Relaxed structures from a DFT study of V on Ru's site at the antiphase boundary on (110) in RuAl (Pm-3m)

They can include metastable forms and reference structures, such as a clean host or a free molecule. Learned potentials proposed many of the starting structures, and made any amorphous part.

A guest at one site (Al66Ru65V, net moment 1.1 μB), relaxed in r2SCAN:
132
Lattice="0 8.4377 0 -8.9495 0 0 -1.4916 0.5593 23.3739" pbc="T T T"
Ru -8.94 1.813 0.947
Ru -5.959 1.813 0.946
Ru -2.972 1.814 0.946
Al -7.452 3.924 0.949
Al -4.466 3.923 0.948
Al -1.48 3.923 0.948
Ru -8.939 6.032 0.943
Ru -5.956 6.031 0.945
Ru -2.975 6.032 0.945
Al -7.451 8.142 0.944
Al -4.466 8.143 0.943
Al -1.48 8.143 0.943
Ru -5.957 8.148 3.049
Ru -2.97 8.148 3.048
Al -7.454 1.819 3.061
Al -4.465 1.819 3.051
Al -1.474 1.819 3.061
Ru -8.94 3.93 3.06
Ru -5.958 3.926 3.055
Ru -2.97 3.927 3.055
Al -7.449 6.037 3.053
Al -4.465 6.038 3.057
Al -1.48 6.037 3.052
Ru -8.939 8.145 3.053
Ru -8.938 1.821 5.178
Ru -5.954 1.825 5.154
Ru -2.976 1.825 5.153
Al -7.458 3.927 5.183
Al -4.465 3.934 5.165
Al -1.471 3.926 5.183
Ru -8.94 6.04 5.161
Ru -5.963 6.039 5.156
Ru -2.964 6.039 5.156
Al -4.465 8.144 5.155
Al -7.451 8.15 5.168
Al -1.477 8.151 5.167
Al -7.434 1.811 7.247
Al -4.467 1.811 7.246
Al -1.496 1.812 7.245
Al -4.465 6.031 7.243
Ru -5.956 3.928 7.279
Ru -2.976 3.927 7.279
Al -7.451 6.033 7.257
Al -1.48 6.032 7.258
Ru -5.954 8.138 7.266
Ru -2.976 8.138 7.265
Ru -8.94 8.159 7.324
Ru -8.94 3.899 7.371
Al -4.465 3.949 9.316
Al -7.407 8.143 9.313
Al -1.521 8.14 9.313
Al -4.464 8.203 9.31
Ru -5.966 1.831 9.432
Ru -2.961 1.83 9.428
Al -7.38 4.035 9.35
Al -1.55 4.039 9.35
Ru -8.938 6.073 9.479
Ru -5.926 6.071 9.474
Ru -3.002 6.071 9.476
V -8.944 1.928 9.575
Ru -7.467 2.341 11.543
Ru -1.474 2.338 11.541
Ru -4.473 2.353 11.557
Ru -7.452 6.57 11.581
Ru -4.471 6.582 11.581
Ru -1.488 6.571 11.583
Al -8.946 4.44 11.711
Al -5.953 4.457 11.737
Al -2.989 4.456 11.737
Al -5.962 8.674 11.728
Al -2.981 8.674 11.727
Al -8.944 8.644 11.772
Al -8.946 2.368 13.77
Al -5.962 2.374 13.776
Al -2.978 2.374 13.777
Ru -7.458 4.483 13.761
Ru -4.47 4.482 13.771
Ru -1.482 4.482 13.761
Al -8.944 6.59 13.797
Al -5.959 6.592 13.796
Al -2.981 6.591 13.797
Ru -7.448 8.697 13.774
Ru -4.469 8.704 13.769
Ru -1.492 8.696 13.773
Ru -7.454 2.368 15.876
Ru -4.472 2.367 15.882
Ru -1.487 2.368 15.878
Al -8.945 4.475 15.884
Al -5.965 4.477 15.882
Al -2.977 4.477 15.882
Ru -7.455 6.584 15.893
Ru -4.471 6.583 15.891
Ru -1.486 6.583 15.892
Al -8.945 8.698 15.886
Al -5.96 8.696 15.887
Al -2.981 8.696 15.887
Al -8.945 2.369 17.985
Al -5.965 2.369 17.987
Al -2.978 2.369 17.986
Ru -7.454 4.479 17.999
Ru -4.472 4.478 17.997
Ru -1.489 4.478 17.998
Al -8.946 6.588 17.995
Al -5.962 6.588 17.993
Al -2.979 6.589 17.993
Ru -7.454 8.698 17.997
Ru -4.472 8.699 17.999
Ru -1.488 8.699 17.997
Ru -7.454 2.375 20.101
Ru -4.47 2.375 20.1
Ru -1.487 2.375 20.1
Al -8.944 4.483 20.106
Al -5.961 4.482 20.108
Al -2.979 4.483 20.106
Ru -7.453 6.593 20.103
Ru -4.47 6.593 20.102
Ru -1.487 6.593 20.103
Al -8.944 8.702 20.104
Al -5.962 8.702 20.106
Al -2.977 8.702 20.105
Al -8.944 2.374 22.21
Al -5.959 2.374 22.211
Al -2.975 2.373 22.21
Ru -7.451 4.482 22.214
Ru -4.468 4.483 22.215
Ru -1.485 4.484 22.213
Al -8.941 6.592 22.21
Al -5.959 6.592 22.21
Al -2.977 6.593 22.211
Ru -7.451 8.703 22.212
Ru -4.467 8.702 22.212
Ru -1.484 8.701 22.21

A guest at one site (Al66Ru65V), relaxed in r2SCAN:
132
Lattice="0 8.4377 0 -8.9495 0 0 -1.4916 0.5593 23.3739" pbc="T T T"
Ru -5.959 1.815 0.941
Ru -2.972 1.816 0.941
Al -7.456 3.926 0.947
Al -1.475 3.926 0.947
Ru -5.958 6.033 0.94
Ru -2.972 6.033 0.941
Al -7.464 8.144 0.93
Al -4.465 8.145 0.862
Al -1.468 8.145 0.93
Ru -8.939 1.821 0.956
Al -4.466 3.925 0.957
Ru -8.939 6.03 0.955
Ru -5.984 3.928 3.048
Ru -2.944 3.928 3.047
Ru -5.9 8.147 2.969
Ru -3.028 8.146 2.971
Al -7.45 1.812 3.07
Al -1.48 1.811 3.069
Al -4.465 1.857 3.062
Ru -8.939 3.927 3.092
Al -7.449 6.043 3.07
Al -4.466 5.999 3.062
Al -1.48 6.044 3.07
Ru -8.94 8.147 3.054
Al -7.268 8.142 4.986
Al -1.663 8.142 4.99
Al -4.466 3.926 5.139
Ru -5.957 1.833 5.17
Ru -2.972 1.834 5.17
Al -7.461 3.929 5.181
Al -1.471 3.929 5.181
Ru -5.954 6.026 5.172
Ru -2.977 6.025 5.171
Al -4.466 8.147 5.154
Ru -8.941 1.612 5.349
Ru -8.94 6.231 5.332
V -8.935 8.166 6.974
Al -4.466 1.785 7.262
Al -7.362 1.904 7.313
Al -1.569 1.901 7.313
Ru -8.942 3.922 7.284
Ru -5.922 3.93 7.292
Ru -3.01 3.929 7.293
Al -7.38 5.956 7.309
Al -1.553 5.958 7.309
Al -4.467 6.066 7.269
Ru -6.051 8.143 7.273
Ru -2.886 8.143 7.272
Al -7.436 3.949 9.329
Al -1.493 3.95 9.329
Al -4.464 3.961 9.349
Al -7.456 8.174 9.349
Al -4.465 8.166 9.285
Al -1.472 8.173 9.346
Ru -8.937 1.806 9.454
Ru -5.945 1.823 9.492
Ru -2.98 1.823 9.492
Ru -8.939 6.064 9.453
Ru -5.956 6.06 9.494
Ru -2.973 6.062 9.494
Ru -7.458 2.356 11.573
Ru -4.471 2.357 11.585
Ru -1.486 2.356 11.574
Ru -7.458 6.577 11.579
Ru -4.472 6.569 11.588
Ru -1.486 6.576 11.581
Al -8.946 4.458 11.737
Al -5.966 4.451 11.744
Al -2.977 4.451 11.745
Al -8.946 8.674 11.74
Al -5.959 8.667 11.737
Al -2.982 8.665 11.736
Al -8.944 2.378 13.796
Al -5.965 2.378 13.796
Al -2.975 2.378 13.798
Ru -7.454 4.487 13.773
Ru -4.47 4.484 13.774
Ru -1.484 4.486 13.774
Al -8.944 6.598 13.799
Al -5.962 6.596 13.799
Al -2.977 6.596 13.8
Ru -7.452 8.705 13.772
Ru -4.47 8.705 13.77
Ru -1.486 8.705 13.772
Ru -7.454 2.369 15.891
Ru -4.471 2.368 15.89
Ru -1.487 2.369 15.891
Al -8.944 4.481 15.889
Al -5.962 4.48 15.889
Al -2.98 4.48 15.888
Ru -7.454 6.588 15.892
Ru -4.471 6.587 15.892
Ru -1.487 6.587 15.892
Al -8.943 8.699 15.886
Al -5.962 8.699 15.887
Al -2.98 8.699 15.885
Al -8.944 2.372 17.993
Al -5.962 2.373 17.995
Al -2.98 2.373 17.993
Ru -7.454 4.482 18
Ru -4.471 4.482 18
Ru -1.488 4.483 17.998
Al -8.944 6.592 17.994
Al -5.962 6.591 17.995
Al -2.98 6.592 17.994
Ru -7.454 8.701 17.997
Ru -4.471 8.702 17.997
Ru -1.488 8.702 17.994
Ru -7.454 2.378 20.105
Ru -4.469 2.377 20.105
Ru -1.487 2.379 20.102
Al -8.943 4.485 20.105
Al -5.96 4.485 20.105
Al -2.979 4.485 20.105
Ru -7.454 6.595 20.105
Ru -4.469 6.596 20.105
Ru -1.487 6.593 20.102
Al -8.949 8.704 20.093
Al -5.961 8.704 20.097
Al -2.971 8.704 20.094
Al -8.949 2.377 22.216
Al -5.959 2.374 22.21
Al -2.97 2.377 22.216
Ru -7.449 4.484 22.212
Ru -4.469 4.484 22.213
Ru -1.485 4.485 22.207
Al -8.949 6.592 22.215
Al -5.959 6.594 22.21
Al -2.97 6.592 22.215
Ru -7.461 8.703 22.191
Ru -4.457 8.703 22.19
Ru -1.484 8.703 22.2

A guest at one site (Al66Ru65V), relaxed in r2SCAN:
132
Lattice="0 8.4377 0 -8.9495 0 0 -1.4916 0.5593 23.3739" pbc="T T T"
Ru -8.939 1.814 0.94
Ru -5.909 1.814 0.876
Ru -3.025 1.814 0.874
Al -4.466 3.957 0.947
Ru -5.981 6.033 0.94
Ru -2.949 6.033 0.939
Al -4.467 8.11 0.949
Al -7.455 3.921 0.962
Al -1.478 3.92 0.958
Ru -8.94 6.034 0.983
Al -7.455 8.148 0.963
Al -1.478 8.148 0.96
Al -7.297 1.821 2.901
Al -1.633 1.82 2.888
Al -4.464 6.037 3.022
Al -4.465 1.817 3.063
Ru -5.952 3.937 3.056
Ru -2.975 3.936 3.056
Al -7.464 6.036 3.074
Al -1.467 6.036 3.075
Ru -5.953 8.135 3.057
Ru -2.975 8.135 3.056
Ru -8.942 3.757 3.201
Ru -8.941 8.325 3.213
V -8.957 1.805 4.946
Ru -6.071 1.816 5.16
Ru -2.836 1.817 5.157
Al -4.465 3.873 5.172
Al -7.376 4.012 5.199
Al -1.553 4.022 5.201
Ru -8.938 6.039 5.165
Ru -5.904 6.034 5.165
Ru -3.028 6.033 5.167
Al -1.563 8.041 5.205
Al -7.368 8.051 5.204
Al -4.464 8.191 5.173
Al -4.464 1.807 7.234
Ru -8.939 3.881 7.237
Ru -8.94 8.181 7.237
Al -7.432 1.81 7.303
Al -1.499 1.809 7.313
Ru -5.95 3.913 7.299
Ru -2.982 3.911 7.298
Al -7.443 6.028 7.258
Al -4.466 6.027 7.288
Al -1.488 6.028 7.259
Ru -5.951 8.144 7.301
Ru -2.981 8.145 7.301
Al -7.456 3.948 9.312
Al -1.472 3.947 9.312
Al -4.464 3.955 9.338
Al -7.459 8.167 9.313
Al -4.464 8.165 9.337
Al -1.47 8.166 9.315
Ru -8.939 1.828 9.479
Ru -5.95 1.829 9.49
Ru -2.979 1.829 9.493
Ru -8.94 6.038 9.468
Ru -5.964 6.046 9.485
Ru -2.964 6.045 9.485
Ru -7.45 2.359 11.579
Ru -4.471 2.36 11.587
Ru -1.489 2.359 11.581
Ru -7.457 6.58 11.574
Ru -4.472 6.576 11.58
Ru -1.487 6.58 11.576
Al -8.946 4.457 11.727
Al -5.965 4.455 11.736
Al -2.977 4.455 11.735
Al -8.945 8.677 11.734
Al -5.964 8.671 11.735
Al -2.978 8.671 11.737
Al -8.943 2.383 13.794
Al -5.963 2.383 13.796
Al -2.978 2.382 13.796
Ru -7.454 4.491 13.769
Ru -4.47 4.491 13.771
Ru -1.485 4.491 13.768
Al -8.943 6.602 13.794
Al -5.963 6.601 13.795
Al -2.978 6.601 13.795
Ru -7.453 8.709 13.77
Ru -4.47 8.708 13.77
Ru -1.486 8.709 13.771
Ru -7.454 2.373 15.888
Ru -4.471 2.373 15.887
Ru -1.487 2.373 15.885
Al -8.944 4.485 15.885
Al -5.963 4.484 15.887
Al -2.979 4.485 15.885
Ru -7.454 6.592 15.889
Ru -4.471 6.592 15.889
Ru -1.487 6.592 15.888
Al -8.944 8.704 15.886
Al -5.962 8.704 15.887
Al -2.98 8.703 15.886
Al -8.949 2.375 17.982
Al -5.962 2.376 17.985
Al -2.975 2.375 17.982
Ru -7.455 4.486 18
Ru -4.47 4.486 18
Ru -1.488 4.487 17.996
Al -8.945 6.594 17.993
Al -5.962 6.594 17.994
Al -2.98 6.594 17.992
Ru -7.455 8.703 18.001
Ru -4.471 8.703 18
Ru -1.488 8.702 17.996
Ru -7.462 2.379 20.085
Ru -4.462 2.379 20.084
Ru -1.487 2.378 20.092
Al -8.95 4.488 20.108
Al -5.961 4.487 20.105
Al -2.972 4.488 20.108
Ru -7.453 6.598 20.106
Ru -4.47 6.598 20.106
Ru -1.487 6.597 20.1
Al -8.95 8.705 20.109
Al -5.961 8.706 20.106
Al -2.972 8.705 20.108
Al -5.96 2.376 22.141
Al -8.954 2.376 22.197
Al -2.964 2.376 22.197
Ru -7.455 4.486 22.209
Ru -4.465 4.487 22.208
Ru -1.484 4.489 22.218
Al -8.952 6.595 22.217
Al -5.96 6.594 22.222
Al -2.966 6.595 22.217
Ru -7.454 8.703 22.21
Ru -4.465 8.702 22.209
Ru -1.484 8.701 22.219

A guest at one site (Al66Ru65V), relaxed in r2SCAN:
132
Lattice="0 8.4377 0 -8.9495 0 0 -1.4916 0.5593 23.3739" pbc="T T T"
Ru -6.016 1.827 0.948
Ru -2.697 1.834 0.947
Al -4.46 3.901 0.942
Al -7.339 4.021 0.927
Al -1.599 4.133 0.926
Ru -8.916 6.033 0.948
Ru -5.913 6.072 0.945
Ru -3.052 6.077 0.947
Al -1.5 8.032 0.94
Al -7.433 8.133 0.941
Al -4.457 8.23 0.938
V -0.165 1.965 1.003
Ru -8.952 3.768 2.892
Al -4.454 1.811 3.048
Ru -5.945 8.131 3.047
Ru -2.977 8.137 3.045
Ru -8.944 8.201 3.003
Al -7.373 1.782 3.135
Ru -5.953 3.917 3.054
Ru -2.968 3.913 3.05
Al -7.454 6.025 3.056
Al -4.467 6.019 3.098
Al -1.473 6.029 3.052
Al -1.566 1.778 3.24
Al -7.456 3.915 5.142
Ru -8.938 6.022 5.146
Ru -8.927 1.815 5.183
Ru -5.932 1.812 5.193
Ru -3.016 1.812 5.221
Al -4.466 3.94 5.164
Al -1.477 3.913 5.154
Ru -5.974 6.03 5.174
Ru -2.96 6.03 5.168
Al -7.45 8.137 5.154
Al -4.466 8.116 5.167
Al -1.482 8.136 5.166
Al -7.448 1.803 7.271
Al -4.477 1.803 7.304
Al -1.478 1.803 7.27
Ru -8.941 3.917 7.278
Ru -5.961 3.917 7.283
Ru -2.974 3.914 7.286
Al -7.456 6.022 7.259
Al -4.464 6.022 7.256
Al -1.48 6.022 7.256
Ru -8.941 8.131 7.282
Ru -5.96 8.131 7.288
Ru -2.976 8.134 7.291
Al -7.452 3.947 9.317
Al -4.466 3.948 9.319
Al -1.479 3.946 9.316
Al -7.451 8.164 9.32
Al -4.466 8.163 9.324
Al -1.48 8.164 9.319
Ru -8.94 1.822 9.483
Ru -5.96 1.824 9.488
Ru -2.972 1.824 9.488
Ru -8.941 6.043 9.479
Ru -5.957 6.041 9.478
Ru -2.973 6.041 9.479
Ru -7.457 2.361 11.579
Ru -4.472 2.362 11.58
Ru -1.488 2.362 11.578
Ru -7.455 6.579 11.575
Ru -4.472 6.58 11.574
Ru -1.488 6.579 11.575
Al -8.945 4.458 11.732
Al -5.964 4.457 11.732
Al -2.98 4.458 11.731
Al -8.946 8.674 11.731
Al -5.964 8.675 11.734
Al -2.979 8.675 11.733
Al -8.947 2.383 13.788
Al -5.962 2.382 13.79
Al -2.976 2.382 13.789
Ru -7.453 4.49 13.769
Ru -4.47 4.49 13.77
Ru -1.487 4.491 13.768
Al -8.943 6.601 13.791
Al -5.962 6.601 13.792
Al -2.98 6.601 13.789
Ru -7.454 8.709 13.768
Ru -4.47 8.709 13.769
Ru -1.486 8.707 13.767
Ru -7.457 2.375 15.878
Ru -4.468 2.375 15.879
Ru -1.487 2.375 15.881
Al -8.948 4.487 15.885
Al -5.963 4.486 15.887
Al -2.975 4.486 15.886
Ru -7.453 6.593 15.888
Ru -4.471 6.593 15.887
Ru -1.488 6.594 15.881
Al -8.946 8.704 15.885
Al -5.963 8.705 15.883
Al -2.977 8.705 15.885
Al -8.944 2.375 17.977
Al -5.971 2.377 17.958
Al -2.971 2.375 17.981
Ru -7.459 4.488 17.999
Ru -4.467 4.486 17.995
Ru -1.485 4.489 18
Al -8.953 6.595 17.99
Al -5.961 6.594 17.993
Al -2.972 6.595 17.991
Ru -7.455 8.703 17.997
Ru -4.472 8.705 17.993
Ru -1.486 8.703 17.995
Ru -7.438 2.38 20.082
Ru -4.501 2.379 20.057
Ru -1.471 2.378 20.08
Al -8.957 4.487 20.127
Al -5.96 4.503 20.097
Al -2.965 4.483 20.114
Ru -7.466 6.597 20.091
Ru -4.457 6.598 20.093
Ru -1.486 6.594 20.111
Al -8.947 8.704 20.115
Al -5.962 8.691 20.107
Al -2.971 8.707 20.104
Al -3.02 2.357 22.058
Al -8.902 2.361 22.164
Al -5.95 2.372 22.224
Ru -7.44 4.48 22.199
Ru -4.47 4.476 22.202
Al -8.946 6.59 22.209
Al -5.959 6.593 22.174
Al -2.972 6.595 22.212
Ru -7.446 8.702 22.211
Ru -4.464 8.71 22.212
Ru -1.494 4.39 22.321
Ru -1.487 8.748 22.252

A guest at one site (Al66Ru65V), relaxed in r2SCAN:
132
Lattice="0 8.4377 0 -8.9495 0 0 -1.4916 0.5593 23.3739" pbc="T T T"
Ru -5.956 1.717 0.849
Al -7.439 3.922 0.94
Al -4.475 3.922 0.94
Ru -5.956 6.121 0.854
Al -1.482 8.142 0.923
Ru -8.944 1.814 0.951
Ru -2.969 1.813 0.952
Al -1.483 3.922 0.982
Ru -8.946 6.029 0.952
Ru -2.968 6.029 0.952
Al -7.518 8.14 1.052
Al -4.398 8.14 1.055
Al -7.439 1.812 3.044
Al -4.475 1.812 3.044
Ru -5.956 3.923 3.035
Al -7.438 6.035 3.044
Al -4.475 6.036 3.045
Al -1.481 1.835 3.06
Ru -8.922 3.923 3.061
Ru -2.99 3.923 3.062
Al -1.481 6.012 3.061
Ru -8.971 8.142 3.091
Ru -5.957 8.143 3.067
Ru -2.94 8.142 3.09
Ru -8.937 1.817 5.163
Ru -5.956 1.818 5.161
Ru -2.976 1.818 5.163
Al -7.44 3.924 5.164
Al -4.475 3.924 5.164
Al -1.481 3.924 5.161
Ru -8.937 6.035 5.163
Ru -5.957 6.033 5.161
Ru -2.975 6.035 5.163
Al -7.444 8.143 5.175
Al -4.47 8.142 5.174
Al -1.482 8.143 5.206
Al -7.446 1.808 7.257
Al -4.469 1.808 7.257
Al -1.483 1.807 7.257
Ru -8.942 3.918 7.282
Ru -5.957 3.918 7.288
Ru -2.974 3.918 7.281
Al -7.446 6.025 7.257
Al -4.469 6.025 7.256
Al -1.483 6.026 7.257
Ru -8.937 8.137 7.293
Ru -5.958 8.137 7.29
Ru -2.978 8.136 7.294
Al -7.449 3.952 9.32
Al -4.463 3.952 9.32
Al -1.482 3.952 9.318
Al -7.445 8.171 9.325
Al -4.468 8.171 9.326
Al -1.481 8.17 9.324
Ru -8.939 1.83 9.475
Ru -5.956 1.83 9.477
Ru -2.972 1.829 9.476
Ru -8.939 6.047 9.475
Ru -5.956 6.047 9.477
Ru -2.973 6.048 9.476
Ru -7.454 2.363 11.572
Ru -4.471 2.363 11.574
Ru -1.487 2.362 11.574
Ru -7.454 6.579 11.573
Ru -4.471 6.58 11.575
Ru -1.488 6.581 11.574
Al -8.947 4.458 11.73
Al -5.961 4.457 11.73
Al -2.978 4.458 11.732
Al -8.943 8.676 11.724
Al -5.965 8.676 11.725
Al -2.98 8.677 11.726
Al -8.941 2.384 13.794
Al -5.964 2.384 13.793
Al -2.978 2.383 13.792
Ru -7.453 4.491 13.762
Ru -4.469 4.491 13.768
Ru -1.487 4.492 13.768
Al -8.941 6.602 13.793
Al -5.964 6.602 13.793
Al -2.978 6.603 13.793
Ru -7.452 8.711 13.76
Ru -4.473 8.711 13.757
Ru -1.482 8.711 13.756
Al -2.978 8.704 15.843
Ru -7.453 2.376 15.889
Ru -4.473 2.375 15.887
Ru -1.485 2.375 15.887
Al -8.935 4.485 15.886
Al -5.97 4.486 15.886
Al -2.979 4.486 15.888
Ru -7.454 6.591 15.889
Ru -4.473 6.592 15.887
Ru -1.484 6.592 15.887
Al -8.94 8.705 15.875
Al -5.966 8.704 15.875
Al -8.935 2.374 18.005
Al -5.972 2.374 18.005
Al -2.979 2.397 17.989
Ru -7.454 4.486 18.015
Ru -4.488 4.486 17.989
Ru -1.471 4.487 17.988
Al -8.935 6.598 18.006
Al -5.971 6.598 18.006
Al -2.98 6.574 17.99
Ru -7.453 8.704 17.983
Ru -4.439 8.705 17.959
Ru -1.52 8.705 17.96
Al -9.012 8.707 19.995
Al -5.892 8.708 19.998
Ru -4.464 2.381 20.098
Ru -1.492 2.38 20.098
Al -8.935 4.488 20.11
Al -5.971 4.487 20.11
Al -2.977 4.488 20.068
Ru -4.466 6.596 20.099
Ru -1.492 6.597 20.098
Al -2.979 8.705 20.127
Ru -7.454 2.288 20.196
Ru -7.454 6.692 20.201
Al -2.976 2.316 22.212
Al -9.014 2.476 22.211
Al -5.888 2.476 22.21
Ru -7.451 4.484 22.212
Ru -4.409 4.485 22.211
Ru -1.543 4.484 22.212
Al -9.014 6.493 22.214
Al -5.888 6.493 22.213
Al -2.976 6.653 22.212
Ru -10.287 8.703 22.21
V -7.451 8.703 22.212
Ru -4.614 8.703 22.214
